Relaxed surfaces of SbO2ZnCl (P4mm)

Miller indices refer to the conventional cell with roughly a = 3.7 Å, c = 6.0 Å. A slab's termination, or an adsorbate's site, needn't be the most stable one. Unless it was free, the lattice is the bulk crystal's, which may come from another functional.

A (100) slab (8 Cl, 16 O, 8 Sb and 8 Zn atoms), relaxed in r2SCAN+rVV10:
40
Lattice="3.7631 0 0 0 12.0878 0 0 0 29.3323" pbc="T T F"
Cl 1.882 4.502 6.921
O 0 1.656 7.468
Zn 1.882 2.377 7.471
Sb 0 0.217 8.834
O 1.882 1.079 9.109
Sb 0 6.02 9.099
O 1.882 7.007 9.077
Cl 1.882 4.056 10.763
Cl 1.882 10.054 10.843
O 0 0.951 10.913
Zn 1.882 7.835 10.942
Zn 1.882 1.809 10.974
O 0 6.909 10.951
Sb 0 11.929 12.699
O 1.882 0.885 12.778
Sb 0 5.879 12.846
O 1.882 6.921 12.804
O 0 0.863 14.649
Zn 1.882 1.721 14.648
Cl 1.882 3.949 14.668
O 0 6.907 14.683
Zn 1.882 7.764 14.685
Cl 1.882 9.993 14.664
O 1.882 0.877 16.528
Sb 0 11.923 16.486
Sb 0 5.885 16.633
O 1.882 6.929 16.554
O 0 0.865 18.382
Zn 1.882 1.791 18.39
O 0 6.995 18.419
Zn 1.882 7.853 18.358
Cl 1.882 4.01 18.489
Cl 1.882 10.1 18.569
O 1.882 7.123 20.224
Sb 0 12.064 20.234
O 1.882 0.963 20.255
Sb 0 6.26 20.498
O 0 7.7 21.865
Zn 1.882 8.421 21.861
Cl 1.882 10.546 22.411

A (100) slab (12 Cl, 24 O, 12 Sb and 12 Zn atoms), relaxed in r2SCAN+rVV10 with the first 14 atoms held:
60
Lattice="3.7631 0 0 0 12.0878 0 0 0 36.8585" pbc="T T F"
O 1.882 1.03 16.548
Sb 0 6.039 16.548
O 1.882 7.074 16.548
Sb 0 12.083 16.548
O 0 1.03 18.429
Zn 1.882 1.885 18.429
Cl 1.882 4.11 18.429
O 0 7.074 18.429
Zn 1.882 7.929 18.429
Cl 1.882 10.154 18.429
O 1.882 1.03 20.311
Sb 0 6.039 20.311
O 1.882 7.074 20.311
Sb 0 12.083 20.311
Cl 1.882 4.7 6.919
O 0 1.866 7.499
Zn 1.882 2.58 7.502
Sb 0 0.427 8.869
O 1.882 1.29 9.138
Sb 0 6.212 9.08
O 1.882 7.2 9.064
Cl 1.882 4.259 10.756
Cl 1.882 10.249 10.845
O 0 1.162 10.944
O 0 7.105 10.937
Zn 1.882 8.036 10.925
Zn 1.882 2.009 11.012
Sb 0 0.034 12.735
O 1.882 1.075 12.806
Sb 0 6.071 12.812
O 1.882 7.113 12.795
Cl 1.882 4.121 14.635
O 0 1.032 14.679
Zn 1.882 1.883 14.686
O 0 7.094 14.673
Zn 1.882 7.96 14.681
Cl 1.882 10.177 14.655
O 0 1.05 22.186
Zn 1.882 1.916 22.177
Cl 1.882 4.134 22.203
O 0 7.076 22.18
Zn 1.882 7.927 22.172
Cl 1.882 10.165 22.224
Sb 0 0.027 24.047
O 1.882 1.069 24.064
Sb 0 6.078 24.123
O 1.882 7.119 24.052
Zn 1.882 8.053 25.846
O 0 1.061 25.922
Zn 1.882 1.992 25.934
O 0 7.206 25.914
Cl 1.882 4.205 26.014
Cl 1.882 10.303 26.103
O 1.882 7.334 27.72
Sb 0 0.168 27.778
O 1.882 1.156 27.794
Sb 0 6.47 27.989
O 0 7.91 29.36
Zn 1.882 8.624 29.356
Cl 1.882 10.744 29.939
